Relaxed structures from a DFT study of these cases:
- a 2-atom Ir cluster on α-cristobalite SiO2(101) with 4.9 single silanols per nm²
- a single Ir adatom on α-cristobalite SiO2(101) with 4.9 single silanols per nm²
- a 3-atom Ir cluster on α-cristobalite SiO2(101) with 4.9 single silanols per nm²
- a 4-atom Ir cluster on α-cristobalite SiO2(101) with 4.9 single silanols per nm²
- a 5-atom Ir cluster on α-cristobalite SiO2(101) with 4.9 single silanols per nm²
- a 6-atom Ir cluster on α-cristobalite SiO2(101) with 4.9 single silanols per nm²

They can include metastable forms and reference structures, such as a clean host or a free molecule. Learned potentials proposed many of the starting structures, and made any amorphous part.

A slab (H16Ir4O64Si32, net moment 2 μB), relaxed in r2SCAN+rVV10 with the first 40 atoms held:
116
Lattice="12.8567 0 0 -2.0524 12.6918 0 0 0 26.8" pbc="T T F"
H 7.08 2.814 2
H 3.353 5.987 2
H -0.375 9.16 2
H 8.755 12.333 2
H 1.73 0.184 2.474
H 10.859 3.357 2.474
H 7.132 6.53 2.474
H 3.405 9.703 2.474
O 5.86 1.102 3.332
O 2.133 4.275 3.332
O 11.262 7.448 3.332
O 7.535 10.621 3.332
Si 6.589 2.542 3.355
Si 2.862 5.715 3.355
Si -0.866 8.888 3.355
Si 8.264 12.061 3.355
Si 2.254 0.294 3.843
O 9.267 0.518 3.774
Si 11.383 3.467 3.843
O 5.539 3.691 3.774
Si 7.656 6.64 3.843
O 1.812 6.864 3.774
Si 3.929 9.813 3.843
O 10.941 10.037 3.774
O 0 2.816 3.898
O 9.129 5.989 3.898
O 5.402 9.162 3.898
O 1.675 12.335 3.898
Si 5.232 0.017 4.345
O 2.383 1.84 4.29
Si 1.505 3.19 4.345
O 11.512 5.013 4.29
Si 10.634 6.363 4.345
O 7.785 8.186 4.29
Si 6.907 9.536 4.345
O 4.058 11.359 4.29
O 7.806 2.578 4.414
O 4.078 5.75 4.414
O 0.351 8.923 4.414
O 9.48 12.096 4.414
Si 10.788 11.242 4.813
Si 9.109 1.718 4.858
O 10.409 2.68 4.863
Si 5.376 4.888 4.856
O 6.678 5.846 4.866
Si 1.647 8.069 4.853
O 2.957 9.011 4.864
O -0.781 12.208 4.856
O 5.301 0.712 5.792
O 10.643 7.029 5.818
O 1.454 3.765 5.861
O 6.902 10.125 5.858
O 10.638 10.54 6.239
O 8.997 1.137 6.364
O 5.165 4.31 6.352
O 1.432 7.531 6.371
Si 4.646 0.464 7.239
O 1.814 11.743 7.169
O 9.248 5.383 7.269
Si 10.017 6.801 7.284
O 5.42 8.539 7.347
Si 6.244 9.935 7.326
Si 0.957 3.718 7.394
O 3.613 1.663 7.564
O 0.069 2.406 7.719
O 0.059 5.022 7.706
O 9.008 8.004 7.682
Si -1.688 10.924 7.708
O 5.29 11.188 7.659
O -1.551 12.529 7.812
Si 9.472 1.367 7.901
Si 5.705 4.498 7.87
Si 1.974 7.825 7.864
O 7.198 3.918 8.011
O -0.238 10.28 7.963
O 3.362 7.048 8.104
O 10.936 0.742 8.209
O 9.597 2.945 8.231
O 2.189 9.383 8.189
O 5.813 0.501 8.349
O 5.756 6.066 8.259
Si 1.28 10.729 8.321
Si 12.498 1.036 8.438
O 2.223 3.752 8.385
Si 8.722 4.296 8.354
O 11.188 6.834 8.387
Si 4.91 7.431 8.406
O 7.401 9.885 8.461
O 9.975 10.361 8.621
Si 8.845 9.238 8.711
O 8.41 0.622 8.85
Si 3.434 2.747 8.754
Si -0.321 6.092 8.849
Si 5.067 12.34 8.792
O 4.758 3.668 8.884
O 0.87 7.238 8.949
O 1.535 11.552 9.696
O 8.831 4.931 9.847
O 5.122 8.079 9.878
O -0.008 1.054 10.074
O 3.003 1.979 10.122
H 3.304 1.063 10.212
H 0.759 1.607 10.305
H 9.666 4.825 10.312
O -0.495 5.356 10.279
O 9.011 8.736 10.285
O 4.854 11.728 10.268
H 1.053 11.195 10.504
H 3.97 11.401 10.463
H 4.794 7.611 10.648
H 8.483 8.011 10.633
Ir 0.245 8.593 10.709
H -0.427 5.982 11.024
Ir -1.567 11.762 11.223
Ir 10.888 9.384 11.261
Ir 0.021 10.346 12.273

A slab (H16Ir4O64Si32, net moment 4 μB), relaxed in r2SCAN+rVV10 with the first 40 atoms held:
116
Lattice="12.8567 0 0 -2.0524 12.6918 0 0 0 26.8" pbc="T T F"
H 7.08 2.814 2
H 3.353 5.987 2
H -0.375 9.16 2
H 8.755 12.333 2
H 1.73 0.184 2.474
H 10.859 3.357 2.474
H 7.132 6.53 2.474
H 3.405 9.703 2.474
O 5.86 1.102 3.332
O 2.133 4.275 3.332
O 11.262 7.448 3.332
O 7.535 10.621 3.332
Si 6.589 2.542 3.355
Si 2.862 5.715 3.355
Si -0.866 8.888 3.355
Si 8.264 12.061 3.355
Si 2.254 0.294 3.843
O 9.267 0.518 3.774
Si 11.383 3.467 3.843
O 5.539 3.691 3.774
Si 7.656 6.64 3.843
O 1.812 6.864 3.774
Si 3.929 9.813 3.843
O 10.941 10.037 3.774
O 0 2.816 3.898
O 9.129 5.989 3.898
O 5.402 9.162 3.898
O 1.675 12.335 3.898
Si 5.232 0.017 4.345
O 2.383 1.84 4.29
Si 1.505 3.19 4.345
O 11.512 5.013 4.29
Si 10.634 6.363 4.345
O 7.785 8.186 4.29
Si 6.907 9.536 4.345
O 4.058 11.359 4.29
O 7.806 2.578 4.414
O 4.078 5.75 4.414
O 0.351 8.923 4.414
O 9.48 12.096 4.414
Si 9.102 1.72 4.847
Si 5.377 4.89 4.849
Si 1.649 8.068 4.847
O 10.408 2.671 4.865
O 6.677 5.85 4.865
O 2.958 9.015 4.865
Si 10.778 11.238 4.858
O -0.773 12.19 4.864
O 5.262 0.659 5.824
O 1.545 3.814 5.828
O 10.678 6.98 5.839
O 6.91 10.158 5.835
O 8.883 1.148 6.34
O 5.191 4.295 6.337
O 1.43 7.52 6.347
O 10.58 10.687 6.365
O 9.255 5.288 7.24
O 1.843 11.596 7.207
Si 4.627 0.347 7.268
O 0.116 2.123 7.254
Si 0.904 3.537 7.277
Si 10.054 6.696 7.3
Si 6.324 9.916 7.314
O 5.595 8.469 7.362
O -0.107 4.739 7.629
O 3.553 1.491 7.651
O 9.04 7.901 7.668
O 5.285 11.089 7.691
Si 9.441 1.314 7.849
Si 5.723 4.436 7.86
Si 1.959 7.676 7.865
Si -1.753 10.852 7.892
O 10.899 0.647 7.982
O 7.205 3.832 8.035
O 3.444 7.047 7.974
O -0.271 10.235 8.043
O 9.605 2.869 8.267
O 5.821 5.999 8.269
Si 4.97 7.356 8.348
O 2.101 9.22 8.331
O -1.643 12.402 8.338
O 5.793 0.382 8.383
Si 12.411 1.081 8.368
O 2.086 3.523 8.38
Si 8.733 4.23 8.355
O 11.203 6.657 8.438
O 7.531 9.963 8.383
Si 1.263 10.602 8.353
O 8.412 0.552 8.837
Si 3.401 2.673 8.751
O 4.715 3.594 8.792
Si -0.294 5.847 8.804
O 0.947 6.883 8.826
Si 8.812 9.057 8.779
Si 5.076 12.266 8.792
O 10.106 10.022 8.859
O 8.873 4.9 9.83
O 1.4 11.361 9.794
O 12.56 1.713 9.852
O 5.031 7.959 9.9
H 12.383 2.649 10.008
H 3.052 0.931 10.243
O 3.182 1.893 10.2
O -0.473 5.092 10.223
O 8.391 8.397 10.205
H 9.692 4.742 10.311
H 5.911 8.114 10.279
H 2.219 11.224 10.285
O 4.763 11.644 10.258
H 8.811 7.573 10.468
H 0.291 5.176 10.869
H 5.48 11.517 10.881
Ir 3.716 6.814 11.266
Ir 2.824 3.455 11.631
Ir 4.48 4.905 12.372
Ir 2.026 5.57 12.388

A slab (H16Ir4O64Si32), relaxed in r2SCAN+rVV10 with the first 40 atoms held:
116
Lattice="12.8567 0 0 -2.0524 12.6918 0 0 0 26.8" pbc="T T F"
H 7.08 2.814 2
H 3.353 5.987 2
H -0.375 9.16 2
H 8.755 12.333 2
H 1.73 0.184 2.474
H 10.859 3.357 2.474
H 7.132 6.53 2.474
H 3.405 9.703 2.474
O 5.86 1.102 3.332
O 2.133 4.275 3.332
O 11.262 7.448 3.332
O 7.535 10.621 3.332
Si 6.589 2.542 3.355
Si 2.862 5.715 3.355
Si -0.866 8.888 3.355
Si 8.264 12.061 3.355
Si 2.254 0.294 3.843
O 9.267 0.518 3.774
Si 11.383 3.467 3.843
O 5.539 3.691 3.774
Si 7.656 6.64 3.843
O 1.812 6.864 3.774
Si 3.929 9.813 3.843
O 10.941 10.037 3.774
O 0 2.816 3.898
O 9.129 5.989 3.898
O 5.402 9.162 3.898
O 1.675 12.335 3.898
Si 5.232 0.017 4.345
O 2.383 1.84 4.29
Si 1.505 3.19 4.345
O 11.512 5.013 4.29
Si 10.634 6.363 4.345
O 7.785 8.186 4.29
Si 6.907 9.536 4.345
O 4.058 11.359 4.29
O 7.806 2.578 4.414
O 4.078 5.75 4.414
O 0.351 8.923 4.414
O 9.48 12.096 4.414
Si 9.104 1.714 4.848
Si 1.645 8.063 4.848
Si 10.784 11.242 4.836
O 10.401 2.678 4.866
Si 5.378 4.892 4.86
O 6.684 5.845 4.862
O 2.952 9.014 4.865
O -0.775 12.2 4.862
O 5.252 0.664 5.824
O 1.534 3.843 5.818
O 10.601 6.987 5.843
O 6.975 10.173 5.829
O 8.923 1.08 6.323
O 1.38 7.481 6.329
O 10.63 10.638 6.323
O 5.213 4.327 6.364
O 0.036 2.228 7.229
O 5.539 8.481 7.19
Si 4.633 0.421 7.294
Si 0.869 3.613 7.264
Si 10.036 6.795 7.339
Si 6.291 9.902 7.263
O 1.82 11.684 7.282
O 9.251 5.382 7.427
O -0.123 4.838 7.609
O 5.271 11.107 7.593
O 3.613 1.616 7.661
Si 9.439 1.269 7.844
Si 1.983 7.663 7.821
O 9.036 8 7.755
Si -1.676 10.927 7.814
Si 5.691 4.546 7.904
O 3.445 7.001 7.871
O 10.92 0.67 8.07
O 7.163 3.89 8.113
O -0.244 10.25 8.089
O -1.532 12.5 8.114
O 9.559 2.853 8.154
O 2.139 9.225 8.191
Si 12.452 1.116 8.326
O 5.82 6.107 8.269
Si 4.934 7.46 8.313
O 5.825 0.442 8.388
O 2.028 3.592 8.388
Si 8.71 4.195 8.37
O 11.248 6.85 8.401
O 7.438 9.934 8.424
Si 1.31 10.596 8.374
O 8.408 0.506 8.828
Si 3.367 2.771 8.776
O 4.641 3.757 8.842
Si -0.313 5.956 8.766
Si 8.84 9.239 8.767
O 10.089 10.248 8.798
Si 5.061 12.222 8.752
O 0.991 6.902 8.854
O 4.907 8.242 9.719
O -0.218 1.706 9.825
O 1.489 11.186 9.873
O 8.985 4.606 9.963
H 0.679 1.688 10.185
O 2.991 2.131 10.222
O -0.717 5.264 10.184
H 2.382 11.172 10.238
O 4.72 11.49 10.16
H 9.904 4.648 10.277
H 4.981 10.565 10.259
H 5.582 7.979 10.416
O 8.804 8.765 10.365
H -0.107 4.64 10.585
H 3.638 1.59 10.679
H 9.623 8.933 10.848
Ir 7.5 5.356 11.288
Ir 7.425 7.661 11.565
Ir 5.805 5.122 12.791
Ir 5.738 7.413 13.09

A slab (H16Ir4O64Si32), relaxed in r2SCAN+rVV10 with the first 40 atoms held:
116
Lattice="12.8567 0 0 -2.0524 12.6918 0 0 0 26.8" pbc="T T F"
H 7.08 2.814 2
H 3.353 5.987 2
H -0.375 9.16 2
H 8.755 12.333 2
H 1.73 0.184 2.474
H 10.859 3.357 2.474
H 7.132 6.53 2.474
H 3.405 9.703 2.474
O 5.86 1.102 3.332
O 2.133 4.275 3.332
O 11.262 7.448 3.332
O 7.535 10.621 3.332
Si 6.589 2.542 3.355
Si 2.862 5.715 3.355
Si -0.866 8.888 3.355
Si 8.264 12.061 3.355
Si 2.254 0.294 3.843
O 9.267 0.518 3.774
Si 11.383 3.467 3.843
O 5.539 3.691 3.774
Si 7.656 6.64 3.843
O 1.812 6.864 3.774
Si 3.929 9.813 3.843
O 10.941 10.037 3.774
O 0 2.816 3.898
O 9.129 5.989 3.898
O 5.402 9.162 3.898
O 1.675 12.335 3.898
Si 5.232 0.017 4.345
O 2.383 1.84 4.29
Si 1.505 3.19 4.345
O 11.512 5.013 4.29
Si 10.634 6.363 4.345
O 7.785 8.186 4.29
Si 6.907 9.536 4.345
O 4.058 11.359 4.29
O 7.806 2.578 4.414
O 4.078 5.75 4.414
O 0.351 8.923 4.414
O 9.48 12.096 4.414
Si 1.649 8.062 4.848
Si 10.779 11.239 4.837
Si 9.102 1.717 4.856
O 10.406 2.672 4.863
Si 5.378 4.892 4.853
O 6.679 5.851 4.864
O 2.951 9.022 4.867
O -0.771 12.187 4.867
O 5.236 0.668 5.822
O 1.568 3.843 5.816
O 10.639 6.997 5.834
O 6.954 10.177 5.826
O 8.892 1.127 6.344
O 1.44 7.482 6.341
O 10.597 10.617 6.324
O 5.195 4.325 6.35
O 0.027 2.289 7.233
Si 4.632 0.49 7.304
Si 0.904 3.644 7.27
Si 10.057 6.8 7.327
O 5.513 8.555 7.285
Si 6.316 9.958 7.287
O 9.257 5.399 7.383
O 1.814 11.747 7.351
O -0.063 4.899 7.573
O 5.31 11.173 7.621
O 3.609 1.675 7.659
O 9.088 8.053 7.683
Si 1.994 7.677 7.848
Si -1.706 10.978 7.79
Si 9.436 1.339 7.86
Si 5.715 4.533 7.872
O 10.905 0.687 8.013
O 3.467 7.051 8.001
O -1.562 12.557 8.006
O 7.18 3.89 8.062
O -0.274 10.288 8.078
O 9.571 2.909 8.203
O 5.865 6.105 8.243
O 2.134 9.26 8.184
Si 12.421 1.173 8.311
Si 1.279 10.604 8.337
O 5.837 0.505 8.375
O 2.051 3.619 8.405
Si 8.711 4.263 8.415
O 11.258 6.855 8.405
Si 4.992 7.453 8.351
O 7.493 9.977 8.404
Si 3.392 2.804 8.822
O 4.656 3.814 8.846
Si -0.3 5.962 8.77
Si 8.834 9.176 8.809
Si 5.071 12.305 8.759
O 8.421 0.568 8.865
O 0.979 6.958 8.874
O 10.085 10.283 8.854
O -0.211 1.873 9.752
O 5.135 8.128 9.826
O 8.801 4.79 9.94
O 1.446 11.109 9.919
O -0.636 5.212 10.166
O 4.648 11.581 10.16
O 3.29 2.174 10.296
H -0.25 4.342 10.32
H 9.67 4.992 10.304
O 8.724 8.559 10.292
H 2.353 11.2 10.26
H 5.142 10.797 10.423
H 2.557 1.586 10.548
H 5.587 7.621 10.504
H 12.46 1.341 10.559
Ir 10.423 11.342 10.771
H 9.245 9.018 10.976
Ir -0.16 11.797 11.218
Ir 9.824 12.667 12.523
Ir 1.253 0.415 12.957

A slab (H16Ir4O64Si32), relaxed in r2SCAN+rVV10 with the first 40 atoms held:
116
Lattice="12.8567 0 0 -2.0524 12.6918 0 0 0 26.8" pbc="T T F"
H 7.08 2.814 2
H 3.353 5.987 2
H -0.375 9.16 2
H 8.755 12.333 2
H 1.73 0.184 2.474
H 10.859 3.357 2.474
H 7.132 6.53 2.474
H 3.405 9.703 2.474
O 5.86 1.102 3.332
O 2.133 4.275 3.332
O 11.262 7.448 3.332
O 7.535 10.621 3.332
Si 6.589 2.542 3.355
Si 2.862 5.715 3.355
Si -0.866 8.888 3.355
Si 8.264 12.061 3.355
Si 2.254 0.294 3.843
O 9.267 0.518 3.774
Si 11.383 3.467 3.843
O 5.539 3.691 3.774
Si 7.656 6.64 3.843
O 1.812 6.864 3.774
Si 3.929 9.813 3.843
O 10.941 10.037 3.774
O 0 2.816 3.898
O 9.129 5.989 3.898
O 5.402 9.162 3.898
O 1.675 12.335 3.898
Si 5.232 0.017 4.345
O 2.383 1.84 4.29
Si 1.505 3.19 4.345
O 11.512 5.013 4.29
Si 10.634 6.363 4.345
O 7.785 8.186 4.29
Si 6.907 9.536 4.345
O 4.058 11.359 4.29
O 7.806 2.578 4.414
O 4.078 5.75 4.414
O 0.351 8.923 4.414
O 9.48 12.096 4.414
Si 5.377 4.892 4.848
Si 1.653 8.065 4.847
Si 10.778 11.236 4.838
Si 9.105 1.716 4.855
O 10.409 2.671 4.865
O 6.68 5.845 4.864
O 2.948 9.028 4.863
O -0.777 12.195 4.863
O 5.255 0.676 5.82
O 1.496 3.803 5.841
O 10.626 7.005 5.828
O 6.942 10.194 5.816
O 5.174 4.307 6.338
O 1.504 7.475 6.344
O 10.585 10.6 6.3
O 8.933 1.134 6.354
Si 4.655 0.479 7.296
Si 0.924 3.648 7.337
Si 10.05 6.774 7.32
O 5.554 8.515 7.25
Si 6.329 9.935 7.282
O 1.824 11.752 7.328
O 9.369 5.307 7.361
O 0.121 2.251 7.481
O 5.292 11.126 7.64
O 3.645 1.675 7.671
O -0.068 4.867 7.687
O 8.978 7.912 7.719
Si 5.773 4.511 7.83
Si 2.063 7.703 7.847
Si -1.709 10.818 7.798
Si 9.463 1.308 7.877
O 7.231 3.839 7.944
O -0.222 10.182 7.916
O -1.536 12.412 8.048
O 10.935 0.658 8.057
O 3.519 7.055 8.068
O 5.927 6.075 8.187
O 2.218 9.285 8.165
O 9.606 2.862 8.277
Si 1.282 10.58 8.28
O 5.848 0.487 8.383
Si 12.469 1.008 8.364
O 2.144 3.691 8.391
Si 8.737 4.224 8.386
O 11.275 6.881 8.371
Si 5.066 7.429 8.352
O 7.506 9.962 8.381
Si 3.451 2.834 8.793
Si -0.273 6.036 8.79
Si 8.827 9.113 8.809
O 10.121 10.077 8.77
Si 5.081 12.271 8.764
O 8.44 0.523 8.854
O 4.762 3.772 8.857
O 1.011 7.017 8.858
O 5.252 8.048 9.842
O 8.691 4.79 9.898
O 1.379 11.125 9.861
O -0.199 1.406 9.978
H 0.402 2.118 10.242
O 3.076 2.212 10.242
O -0.508 5.311 10.225
H 6.122 7.948 10.248
H 2.257 11.323 10.226
O 4.65 11.611 10.19
H 9.491 5.135 10.301
O 8.603 8.501 10.284
H 5.164 10.869 10.521
H 3.752 1.86 10.823
H -0.419 5.856 11.012
H 8.956 9.068 11.012
Ir -0.318 10.964 11.15
Ir 10.662 12.343 11.231
Ir -1.367 9.473 12.513
Ir 9.621 10.833 12.598

A slab (H16Ir4O64Si32), relaxed in r2SCAN+rVV10 with the first 40 atoms held:
116
Lattice="12.8567 0 0 -2.0524 12.6918 0 0 0 26.8" pbc="T T F"
H 7.08 2.814 2
H 3.353 5.987 2
H -0.375 9.16 2
H 8.755 12.333 2
H 1.73 0.184 2.474
H 10.859 3.357 2.474
H 7.132 6.53 2.474
H 3.405 9.703 2.474
O 5.86 1.102 3.332
O 2.133 4.275 3.332
O 11.262 7.448 3.332
O 7.535 10.621 3.332
Si 6.589 2.542 3.355
Si 2.862 5.715 3.355
Si -0.866 8.888 3.355
Si 8.264 12.061 3.355
Si 2.254 0.294 3.843
O 9.267 0.518 3.774
Si 11.383 3.467 3.843
O 5.539 3.691 3.774
Si 7.656 6.64 3.843
O 1.812 6.864 3.774
Si 3.929 9.813 3.843
O 10.941 10.037 3.774
O 0 2.816 3.898
O 9.129 5.989 3.898
O 5.402 9.162 3.898
O 1.675 12.335 3.898
Si 5.232 0.017 4.345
O 2.383 1.84 4.29
Si 1.505 3.19 4.345
O 11.512 5.013 4.29
Si 10.634 6.363 4.345
O 7.785 8.186 4.29
Si 6.907 9.536 4.345
O 4.058 11.359 4.29
O 7.806 2.578 4.414
O 4.078 5.75 4.414
O 0.351 8.923 4.414
O 9.48 12.096 4.414
Si 9.104 1.72 4.846
Si 5.383 4.893 4.837
O 10.41 2.672 4.867
O 6.675 5.86 4.866
Si 1.646 8.062 4.855
O 2.954 9.016 4.867
Si 10.777 11.236 4.859
O -0.773 12.19 4.866
O 1.538 3.847 5.812
O 10.691 7.029 5.811
O 6.927 10.159 5.834
O 5.203 0.626 5.857
O 8.882 1.145 6.336
O 5.252 4.253 6.315
O 1.442 7.469 6.341
O 10.571 10.674 6.36
O 9.307 5.312 7.195
O 0.237 2.088 7.259
Si 0.923 3.55 7.268
Si 10.074 6.738 7.267
Si 6.351 9.981 7.325
Si 4.688 0.39 7.376
O 5.533 8.586 7.413
O 1.88 11.658 7.44
O -0.15 4.69 7.645
O 9.03 7.913 7.64
O 5.37 11.201 7.68
Si 9.523 1.336 7.809
Si 5.834 4.506 7.8
O 10.975 0.648 7.872
O 3.673 1.567 7.856
O 3.487 6.979 7.924
Si 1.986 7.603 7.862
Si -1.713 10.813 7.873
O -0.236 10.17 7.957
O 7.287 3.868 8.065
O 5.954 6.092 8.086
O 9.709 2.898 8.185
Si 12.475 1.045 8.343
O 2.138 3.621 8.329
Si 8.837 4.25 8.328
Si 4.994 7.363 8.294
O 2.122 9.152 8.296
O -1.597 12.358 8.336
O 5.92 0.476 8.418
O 11.239 6.726 8.381
O 7.565 9.985 8.388
Si 1.272 10.524 8.425
Si 3.47 2.865 8.79
O 4.777 3.813 8.803
Si -0.322 5.832 8.796
O 0.984 6.785 8.82
Si 8.836 9.059 8.768
Si 5.191 12.34 8.823
O 8.535 0.621 8.867
O 10.153 9.988 8.858
O 12.541 1.673 9.832
O 9.045 4.904 9.802
O 5.097 7.747 9.921
O 1.364 11.111 9.932
H 12.358 2.607 9.982
H 9.946 4.878 10.159
O -0.682 5.108 10.193
O 8.413 8.369 10.184
H 5.99 7.886 10.279
O 4.959 11.698 10.29
O 3.244 2.521 10.4
H 8.86 7.552 10.431
H 1.401 10.474 10.653
H 3.805 1.87 10.84
H 5.718 11.622 10.871
H -0.043 5.147 10.994
Ir 3.628 6.84 11.228
Ir 3.1 4.583 11.296
Ir 1.294 5.051 12.644
Ir 1.84 7.287 12.569

A slab (H16Ir4O64Si32, net moment 2 μB), relaxed in r2SCAN+rVV10 with the first 40 atoms held:
116
Lattice="12.8567 0 0 -2.0524 12.6918 0 0 0 26.8" pbc="T T F"
H 7.08 2.814 2
H 3.353 5.987 2
H -0.375 9.16 2
H 8.755 12.333 2
H 1.73 0.184 2.474
H 10.859 3.357 2.474
H 7.132 6.53 2.474
H 3.405 9.703 2.474
O 5.86 1.102 3.332
O 2.133 4.275 3.332
O 11.262 7.448 3.332
O 7.535 10.621 3.332
Si 6.589 2.542 3.355
Si 2.862 5.715 3.355
Si -0.866 8.888 3.355
Si 8.264 12.061 3.355
Si 2.254 0.294 3.843
O 9.267 0.518 3.774
Si 11.383 3.467 3.843
O 5.539 3.691 3.774
Si 7.656 6.64 3.843
O 1.812 6.864 3.774
Si 3.929 9.813 3.843
O 10.941 10.037 3.774
O 0 2.816 3.898
O 9.129 5.989 3.898
O 5.402 9.162 3.898
O 1.675 12.335 3.898
Si 5.232 0.017 4.345
O 2.383 1.84 4.29
Si 1.505 3.19 4.345
O 11.512 5.013 4.29
Si 10.634 6.363 4.345
O 7.785 8.186 4.29
Si 6.907 9.536 4.345
O 4.058 11.359 4.29
O 7.806 2.578 4.414
O 4.078 5.75 4.414
O 0.351 8.923 4.414
O 9.48 12.096 4.414
Si 1.655 8.069 4.838
Si 10.785 11.241 4.841
Si 9.105 1.716 4.854
O 10.406 2.676 4.865
Si 5.379 4.894 4.853
O 6.683 5.847 4.863
O 2.952 9.028 4.861
O -0.777 12.203 4.862
O 5.232 0.614 5.841
O 1.477 3.808 5.847
O 10.631 6.98 5.838
O 6.97 10.165 5.828
O 8.938 1.112 6.346
O 1.499 7.46 6.319
O 10.645 10.628 6.326
O 5.202 4.338 6.359
O 5.499 8.483 7.209
Si 4.614 0.387 7.315
Si 0.917 3.544 7.34
O 9.313 5.244 7.331
Si 10.051 6.684 7.309
Si 6.284 9.896 7.255
O 0.133 2.127 7.359
O 1.778 11.667 7.388
O 5.267 11.089 7.608
O 3.602 1.591 7.661
O 8.968 7.813 7.733
O -0.149 4.668 7.82
Si 1.598 8.021 7.834
Si 9.018 1.603 7.889
Si 5.321 4.844 7.896
Si 10.719 11.161 7.851
O 8.152 2.959 8.033
O 0.678 9.333 7.96
O 9.827 12.499 7.967
O 4.492 6.213 8.094
O 6.845 5.171 8.323
O 3.095 8.415 8.274
O 5.828 0.423 8.379
Si 12.02 1.353 8.393
O 10.523 1.962 8.352
O 2.128 3.584 8.398
Si 8.319 4.521 8.387
O 11.269 6.748 8.362
Si 4.58 7.793 8.361
O 7.431 9.849 8.4
Si 0.839 10.869 8.45
O -0.658 11.497 8.375
Si 8.776 9.046 8.747
O 8.412 0.447 8.848
Si 3.432 2.718 8.816
Si -0.27 5.941 8.807
O 1.076 6.81 8.763
O 10.04 10.018 8.762
Si 5.04 12.196 8.773
O 4.723 3.693 8.851
O 9.005 4.781 9.844
O 5.241 8.098 9.822
O -0.165 1.548 9.865
O 1.528 11.017 9.902
H 5.016 8.951 10.213
O 4.758 11.435 10.181
O 3.298 2.079 10.29
O 8.619 8.475 10.307
O -0.405 5.454 10.391
H 3.817 11.406 10.408
H 2.529 1.53 10.464
H 12.434 0.942 10.565
H 8.496 4.566 10.629
H 7.758 8.146 10.602
H 1.192 10.429 10.648
H 11.912 4.699 10.653
Ir -0.516 7.357 11.441
Ir 10.418 8.613 11.463
Ir 0.626 9.111 12.435
Ir -1.325 10.335 12.47

A slab (H16Ir4O64Si32, net moment 2 μB), relaxed in r2SCAN+rVV10 with the first 40 atoms held:
116
Lattice="12.8567 0 0 -2.0524 12.6918 0 0 0 26.8" pbc="T T F"
H 7.08 2.814 2
H 3.353 5.987 2
H -0.375 9.16 2
H 8.755 12.333 2
H 1.73 0.184 2.474
H 10.859 3.357 2.474
H 7.132 6.53 2.474
H 3.405 9.703 2.474
O 5.86 1.102 3.332
O 2.133 4.275 3.332
O 11.262 7.448 3.332
O 7.535 10.621 3.332
Si 6.589 2.542 3.355
Si 2.862 5.715 3.355
Si -0.866 8.888 3.355
Si 8.264 12.061 3.355
Si 2.254 0.294 3.843
O 9.267 0.518 3.774
Si 11.383 3.467 3.843
O 5.539 3.691 3.774
Si 7.656 6.64 3.843
O 1.812 6.864 3.774
Si 3.929 9.813 3.843
O 10.941 10.037 3.774
O 0 2.816 3.898
O 9.129 5.989 3.898
O 5.402 9.162 3.898
O 1.675 12.335 3.898
Si 5.232 0.017 4.345
O 2.383 1.84 4.29
Si 1.505 3.19 4.345
O 11.512 5.013 4.29
Si 10.634 6.363 4.345
O 7.785 8.186 4.29
Si 6.907 9.536 4.345
O 4.058 11.359 4.29
O 7.806 2.578 4.414
O 4.078 5.75 4.414
O 0.351 8.923 4.414
O 9.48 12.096 4.414
Si 9.104 1.714 4.849
Si 1.645 8.063 4.849
Si 10.785 11.242 4.837
O 10.402 2.678 4.866
Si 5.378 4.892 4.859
O 6.684 5.844 4.863
O 2.952 9.014 4.865
O -0.776 12.201 4.862
O 5.25 0.663 5.825
O 1.533 3.843 5.818
O 10.598 6.991 5.842
O 6.979 10.174 5.827
O 8.922 1.082 6.325
O 1.384 7.48 6.33
O 10.631 10.64 6.325
O 5.208 4.325 6.363
O 0.038 2.22 7.225
O 5.53 8.476 7.165
Si 4.628 0.417 7.292
Si 0.866 3.608 7.263
Si 10.03 6.792 7.335
Si 6.285 9.896 7.256
O 1.812 11.682 7.277
O 9.253 5.372 7.411
O -0.131 4.83 7.608
O 5.263 11.1 7.581
O 3.611 1.615 7.662
Si 1.976 7.662 7.828
O 9.024 7.987 7.761
Si -1.684 10.923 7.821
Si 9.432 1.264 7.85
Si 5.683 4.548 7.902
O 3.439 7.005 7.891
O 10.915 0.673 8.078
O 7.156 3.894 8.112
O -0.252 10.252 8.103
O -1.544 12.495 8.129
O 9.546 2.847 8.169
O 2.127 9.224 8.199
Si 12.448 1.118 8.329
O 5.815 6.11 8.263
Si 4.934 7.467 8.306
O 5.82 0.434 8.388
O 2.025 3.591 8.387
Si 8.703 4.196 8.363
O 11.24 6.846 8.399
O 7.427 9.923 8.422
Si 1.304 10.599 8.378
Si 5.053 12.209 8.747
O 8.402 0.493 8.827
Si 3.363 2.769 8.775
O 4.635 3.759 8.842
Si -0.323 5.949 8.763
Si 8.828 9.229 8.771
O 10.078 10.237 8.796
O 0.98 6.895 8.853
O 4.938 8.265 9.703
O -0.216 1.722 9.823
O 1.497 11.198 9.872
O 8.976 4.627 9.951
O 4.71 11.464 10.148
H 0.682 1.7 10.18
O 2.985 2.128 10.221
O -0.735 5.252 10.178
H 4.954 10.53 10.228
H 2.396 11.189 10.225
H 9.897 4.67 10.264
H 5.651 8.012 10.382
O 8.787 8.764 10.373
H -0.152 4.586 10.553
H 3.616 1.556 10.662
H 9.612 8.91 10.85
Ir 7.508 5.356 11.302
Ir 7.385 7.659 11.565
Ir 5.82 5.092 12.804
Ir 5.714 7.384 13.103
